Relaxed surfaces of Nb3SnH (Ama2)

Miller indices refer to the conventional cell with roughly a = 5.4 Å, b = 7.6 Å, c = 7.6 Å. A slab's termination, or an adsorbate's site, needn't be the most stable one. Unless it was free, the lattice is the bulk crystal's, which may come from another functional.

A (110) slab with Sn4H2 beyond the crystal's formula (H12Nb30Sn14), relaxed in r2SCAN:
56
Lattice="7.5796 0 0 0 9.3043 0 0 0 30.0795" pbc="T T F"
H 7.015 4.239 8.863
Sn 4.523 4.968 9.208
Sn 1.785 3.746 9.634
Sn 1.913 8.408 9.635
Nb 7.438 5.875 9.695
H 6.685 7.694 9.836
Nb 4.756 7.678 10.312
Nb 6.539 3.184 10.364
H 2.82 1.384 10.984
Nb 0.894 1.491 11.307
Nb 2.801 6.217 11.282
Nb 3.764 2.942 11.637
Sn 5.661 0.714 11.746
Nb 7.54 7.614 11.677
Sn 5.616 5.383 11.957
H 2.784 4.498 12.244
Nb 0.82 4.627 12.303
Nb 2.767 9.244 12.336
Nb 6.59 3.034 13.345
Nb 4.635 7.666 13.389
H 6.595 7.68 13.389
Nb 3.728 4.549 13.92
Nb 0.026 9.248 13.909
Sn 1.841 2.268 13.975
Sn 1.827 6.897 13.965
Nb 4.637 1.512 14.495
H 6.568 1.46 14.483
Nb 6.569 6.131 14.586
Nb 2.78 9.227 15.494
Nb 0.847 4.542 15.585
H 2.779 4.594 15.596
Sn 5.631 3.786 16.104
Sn 5.617 8.461 16.115
Nb 7.517 1.505 16.16
Nb 3.816 6.11 16.171
Nb 2.801 3.02 16.734
Nb 0.846 7.693 16.691
H 2.805 7.678 16.69
Nb 6.557 6.114 17.744
Nb 4.609 1.427 17.776
H 6.574 1.556 17.835
Sn 1.826 0.671 18.123
Sn 1.871 5.34 18.333
Nb 7.554 3.111 18.442
Nb 3.75 7.744 18.402
Nb 4.684 4.563 18.772
Nb 6.591 9.142 18.798
H 6.61 4.67 19.096
Nb 2.749 2.869 19.715
Nb 0.966 7.68 19.767
H 2.895 7.664 20.243
Nb 3.648 0.178 20.384
Sn 5.575 2.308 20.446
Sn 5.703 6.95 20.445
Sn 0.733 1.086 20.872
H 3.226 1.815 21.216

A (110) slab with Nb2Sn8H4 beyond the crystal's formula (H22Nb56Sn26), relaxed in r2SCAN:
104
Lattice="7.5796 0 0 0 18.6087 0 0 0 30.0795" pbc="T T F"
H 6.979 13.548 8.866
Sn 4.497 14.285 9.219
Sn 1.968 8.412 9.741
Sn 1.784 13.062 9.66
Nb 7.421 15.167 9.726
Sn 1.868 17.73 9.658
Sn 1.784 3.849 9.818
H 6.656 16.98 9.844
H 6.663 7.552 9.928
Nb 4.725 17.004 10.328
Nb 6.527 12.494 10.372
Nb 4.789 7.664 10.464
H 2.699 1.381 10.942
H 2.838 10.684 10.981
Nb 0.825 1.567 11.319
Nb 2.793 6.159 11.298
Nb 0.91 10.803 11.312
Nb 2.775 15.537 11.307
Nb 7.536 7.433 11.602
Sn 5.623 5.191 11.676
Sn 5.671 10.029 11.725
Nb 3.749 12.251 11.668
Nb 7.503 16.92 11.688
Sn 5.641 0.673 11.79
Nb 3.689 2.789 11.834
Sn 5.584 14.693 11.964
H 2.809 4.451 12.23
H 2.768 13.815 12.27
Nb 0.796 13.965 12.323
Nb 2.718 18.585 12.344
Nb 0.867 4.624 12.432
Nb 2.791 9.277 12.376
Nb 4.663 7.608 13.301
H 6.659 7.644 13.292
Nb 6.584 12.345 13.345
Nb 6.546 3.023 13.362
Nb 4.597 16.975 13.416
H 6.564 16.985 13.403
Nb 0.027 9.25 13.839
Nb 3.71 4.569 13.895
Nb 3.71 13.892 13.947
Nb 0.011 18.55 13.923
Sn 1.795 2.258 14.01
Sn 1.841 6.931 13.967
Sn 1.83 11.593 13.987
Sn 1.816 16.229 14.02
Nb 4.596 1.495 14.495
H 6.551 1.459 14.506
Nb 6.536 6.095 14.505
H 6.559 10.748 14.457
Nb 4.623 10.813 14.474
Nb 6.564 15.432 14.578
Nb 2.775 9.23 15.501
Nb 0.806 4.559 15.584
H 2.761 4.595 15.573
Nb 0.833 13.849 15.606
H 2.769 13.914 15.622
Nb 2.746 18.568 15.575
Sn 5.585 3.796 16.069
Sn 5.606 8.434 16.059
Nb 7.5 10.771 16.133
Sn 5.62 13.07 16.092
Sn 5.631 17.731 16.113
Nb 7.5 1.485 16.184
Nb 3.801 6.113 16.157
Nb 3.816 15.413 16.241
Nb 2.756 3.031 16.718
Nb 0.807 7.688 16.664
H 2.775 7.677 16.676
Nb 2.794 12.317 16.735
H 2.869 17.018 16.787
Nb 0.873 17.054 16.778
Nb 4.657 1.429 17.647
Nb 6.507 6.078 17.736
Nb 6.581 15.386 17.704
H 6.599 1.603 17.849
Nb 4.585 10.698 17.757
H 6.558 10.847 17.809
Sn 1.794 9.969 18.116
Nb 7.479 3.265 18.245
Sn 1.851 5.381 18.29
Sn 1.833 0.863 18.404
Nb 3.713 7.742 18.391
Nb 7.538 12.411 18.411
Sn 1.881 14.633 18.355
Nb 3.747 17.23 18.478
Nb 4.615 4.487 18.76
Nb 6.565 9.125 18.772
Nb 4.7 13.86 18.767
Nb 6.583 18.504 18.782
H 6.489 4.673 19.137
H 6.628 13.979 19.099
Nb 0.999 16.999 19.615
Nb 2.737 12.169 19.708
Nb 0.935 7.658 19.751
H 2.866 7.682 20.235
H 2.873 17.111 20.152
Sn 5.574 2.205 20.262
Sn 5.757 16.251 20.339
Sn 5.658 6.933 20.421
Nb 3.631 9.495 20.354
Sn 5.574 11.601 20.419
Sn 0.707 10.378 20.861
H 3.189 11.115 21.214

A (110) slab with NbSn3H3 beyond the crystal's formula (H12Nb28Sn12), relaxed in r2SCAN:
52
Lattice="7.5796 0 0 0 9.3043 0 0 0 26.8006" pbc="T T F"
H 2.94 7.509 7.377
Sn 5.417 2.388 7.957
Sn 5.759 6.856 8.057
Nb 3.936 8.983 8.081
H 3.411 1.528 8.244
Nb 2.718 6.249 8.778
H 6.595 4.445 9.417
Nb 6.353 0.144 9.552
Nb 4.619 4.631 9.685
Sn 1.822 3.74 10.074
Nb 7.546 5.987 10.117
Sn 1.73 8.532 10.098
Nb 3.741 1.339 10.152
H 6.582 7.684 10.528
Nb 6.415 3.031 10.749
Nb 4.604 7.736 10.706
Nb 2.74 6.179 11.702
Nb 0.766 1.48 11.767
H 2.725 1.501 11.783
Nb 7.495 7.689 12.248
Nb 3.766 3.071 12.285
Sn 5.571 0.694 12.367
Sn 5.573 5.397 12.36
Nb 0.795 4.617 12.822
H 2.738 4.605 12.855
Nb 2.709 9.219 12.886
Nb 6.499 3.061 13.915
H 6.527 7.674 13.945
Nb 4.584 7.663 13.979
Sn 1.781 2.281 14.434
Sn 1.783 6.882 14.44
Nb 7.556 9.209 14.516
Nb 3.705 4.59 14.552
Nb 4.555 1.496 15.033
H 6.514 1.474 15.018
Nb 6.53 6.1 15.098
Nb 0.814 4.544 16.095
Nb 2.625 9.249 16.051
H 2.792 4.595 16.272
Nb 7.531 1.636 16.648
Sn 5.519 3.748 16.702
Nb 3.756 6.293 16.684
Sn 5.612 8.54 16.727
Nb 0.829 7.648 17.115
Nb 2.563 2.831 17.249
H 2.806 7.835 17.384
Nb 6.508 6.031 18.023
H 7.201 1.447 18.557
Nb 0.146 3.297 18.72
Sn 1.969 5.423 18.744
Sn 1.627 0.588 18.844
H 6.729 4.771 19.423

A (110) slab with Sn4 beyond the crystal's formula (H10Nb30Sn14), relaxed in r2SCAN:
54
Lattice="7.5796 0 0 0 9.3043 0 0 0 27.937" pbc="T T F"
Sn 5.428 8.571 7.604
Sn 5.681 3.981 7.676
H 6.523 1.395 8.82
Nb 4.611 1.622 9.144
Nb 6.58 6.385 9.127
Sn 1.855 0.623 9.602
Sn 1.806 5.31 9.583
Nb 3.832 7.392 9.614
Nb 7.555 2.836 9.682
H 6.642 4.595 10.004
Nb 6.508 0.016 10.216
Nb 4.698 4.652 10.273
Nb 2.763 3.077 11.23
H 2.769 7.693 11.17
Nb 0.825 7.679 11.282
Nb 7.533 4.586 11.746
Nb 3.808 9.24 11.705
Sn 5.6 2.298 11.831
Sn 5.631 6.939 11.859
H 2.769 1.463 12.31
Nb 0.831 1.551 12.304
Nb 2.75 6.144 12.358
Nb 4.613 4.574 13.425
H 6.57 4.609 13.419
Nb 6.573 9.281 13.384
Nb 3.749 1.505 13.969
Sn 1.832 3.813 13.981
Nb 0.041 6.157 13.969
Sn 1.832 8.501 13.956
Nb 4.613 7.74 14.512
H 6.57 7.705 14.518
Nb 6.573 3.033 14.553
Nb 0.831 1.459 15.633
H 2.769 1.546 15.627
Nb 2.75 6.17 15.579
Sn 5.6 0.712 16.106
Sn 5.631 5.375 16.078
Nb 3.808 3.074 16.232
Nb 7.533 7.728 16.191
Nb 0.825 4.635 16.655
Nb 2.763 9.237 16.707
H 2.769 4.621 16.767
Nb 6.508 2.993 17.721
Nb 4.698 7.662 17.664
H 6.642 7.719 17.933
Nb 7.555 0.174 18.255
Sn 1.855 2.387 18.335
Nb 3.832 4.922 18.323
Sn 1.806 7.004 18.354
Nb 4.611 1.388 18.793
Nb 6.58 5.929 18.81
H 6.523 1.615 19.117
Sn 5.428 3.743 20.333
Sn 5.681 8.333 20.261

A (110) slab with Nb2Sn8 beyond the crystal's formula (H18Nb56Sn26), relaxed in r2SCAN:
100
Lattice="7.5796 0 0 0 18.6087 0 0 0 30.0795" pbc="T T F"
Sn 4.605 14.185 9.233
Sn 1.815 3.906 9.717
Sn 1.802 8.534 9.686
Sn 1.699 12.984 9.662
Sn 1.914 17.714 9.663
Nb 7.442 15.153 9.751
H 6.668 16.955 9.773
Nb 4.777 16.94 10.337
Nb 6.508 12.372 10.417
Nb 6.671 3.281 10.514
H 2.834 1.432 10.947
H 2.817 10.586 11.041
Nb 2.781 15.458 11.227
Nb 0.907 1.565 11.295
Nb 2.729 6.428 11.292
Nb 0.854 10.706 11.325
Nb 3.756 12.19 11.628
Nb 7.514 16.894 11.636
Sn 5.673 0.75 11.654
Nb 3.735 2.945 11.737
Sn 5.616 9.907 11.729
Sn 5.535 5.461 11.804
Nb 0.158 7.437 11.752
Sn 5.612 14.633 11.962
H 2.828 4.629 12.215
H 2.78 13.762 12.23
Nb 0.817 13.918 12.327
Nb 2.771 18.597 12.317
Nb 0.864 4.648 12.373
Nb 2.743 9.209 12.452
Nb 6.585 3.073 13.337
H 6.596 7.656 13.339
Nb 6.583 12.295 13.346
Nb 4.643 16.976 13.319
H 6.61 17.003 13.36
Nb 4.633 7.662 13.493
Nb 3.762 4.563 13.946
Nb 0.023 9.214 13.904
Nb 3.709 13.853 13.912
Sn 1.851 16.225 13.922
Nb 0.048 18.579 13.868
Sn 1.837 2.302 13.981
Sn 1.835 11.56 13.996
Sn 1.846 6.866 14.059
Nb 4.624 1.515 14.423
H 6.569 1.476 14.459
H 6.562 10.722 14.487
Nb 4.643 10.802 14.511
Nb 6.57 6.096 14.562
Nb 6.584 15.451 14.554
Nb 2.794 9.212 15.525
Nb 2.78 18.567 15.517
H 2.779 4.578 15.621
Nb 0.853 13.861 15.569
H 2.772 13.941 15.592
Nb 0.834 4.538 15.656
Sn 5.636 17.796 16.02
Nb 7.552 1.491 16.134
Sn 5.627 3.752 16.098
Sn 5.624 13.102 16.083
Nb 3.838 6.083 16.211
Sn 5.641 8.437 16.157
Nb 7.499 10.81 16.168
Nb 3.813 15.448 16.176
Nb 0.843 17.001 16.586
Nb 2.795 2.981 16.743
H 2.821 7.66 16.719
Nb 2.793 12.368 16.733
H 2.807 17.007 16.741
Nb 0.854 7.686 16.761
Nb 6.532 15.453 17.628
Nb 4.654 1.406 17.707
Nb 6.561 6.065 17.762
Nb 4.607 10.744 17.752
H 6.57 10.9 17.85
H 6.617 1.425 17.865
Sn 1.822 10.029 18.117
Sn 1.745 0.592 18.275
Nb 7.525 3.109 18.342
Nb 3.947 17.225 18.327
Sn 1.883 5.304 18.426
Nb 3.724 7.769 18.444
Sn 1.826 14.755 18.351
Nb 7.546 12.472 18.452
Nb 4.697 4.489 18.785
Nb 4.643 13.957 18.754
Nb 6.519 18.235 18.787
Nb 6.571 9.205 18.852
H 6.607 14.076 19.038
H 6.624 4.621 19.132
Nb 2.881 2.772 19.565
Nb 0.988 7.723 19.743
Nb 2.718 12.29 19.662
H 2.878 7.708 20.306
Nb 3.652 9.51 20.329
Sn 5.605 2.148 20.362
Sn 5.704 6.949 20.417
Sn 5.489 11.678 20.418
Sn 5.591 16.128 20.393
Sn 0.815 10.478 20.847
